Relaxed surfaces of NiPb (P4/nmm)

Miller indices refer to the conventional cell with roughly a = 3.5 Å, c = 20.4 Å. A slab's termination, or an adsorbate's site, needn't be the most stable one. Unless it was free, the lattice is the bulk crystal's, which may come from another functional.

A (001) slab (12 Ni and 12 Pb atoms, net moment 0.2 μB), relaxed in r2SCAN with the first 17 atoms held:
24
Lattice="3.4838 0 0 0 3.4838 0 0 0 52.8692" pbc="T T F"
Ni 2.613 0.871 12.717
Ni 0.871 2.613 12.717
Pb 0.871 0.871 14.814
Pb 2.613 2.613 17.523
Pb 0.871 0.871 19.965
Pb 2.613 2.613 22.638
Pb 0.871 0.871 25.08
Pb 2.613 2.613 27.789
Ni 2.613 0.871 29.886
Ni 0.871 2.613 29.886
Ni 0.871 0.871 31.582
Ni 2.613 2.613 31.6
Ni 2.613 0.871 33.297
Ni 0.871 2.613 33.297
Pb 0.871 0.871 35.393
Pb 2.613 2.613 38.103
Pb 0.871 0.871 40.544
Pb 2.613 2.613 7.215
Ni 2.613 0.871 9.308
Ni 0.871 2.613 9.308
Ni 0.871 0.871 10.996
Ni 2.613 2.613 11.027
Pb 2.613 2.613 43.29
Pb 0.871 0.871 45.618

A (001) slab (12 Ni and 12 Pb atoms), relaxed in r2SCAN:
24
Lattice="3.4838 0 0 0 3.4838 0 0 0 52.9056" pbc="T T F"
Pb 2.613 2.613 7.188
Pb 0.871 0.871 9.53
Pb 2.613 2.613 12.347
Ni 2.613 0.871 14.443
Ni 0.871 2.613 14.443
Ni 0.871 0.871 16.136
Ni 2.613 2.613 16.161
Ni 2.613 0.871 17.855
Ni 0.871 2.613 17.855
Pb 0.871 0.871 19.953
Pb 2.613 2.613 22.693
Pb 0.871 0.871 25.131
Pb 2.613 2.613 27.774
Pb 0.871 0.871 30.212
Pb 2.613 2.613 32.952
Ni 2.613 0.871 35.05
Ni 0.871 2.613 35.05
Ni 0.871 0.871 36.744
Ni 2.613 2.613 36.769
Ni 2.613 0.871 38.462
Ni 0.871 2.613 38.462
Pb 0.871 0.871 40.557
Pb 2.613 2.613 43.378
Pb 0.871 0.871 45.718
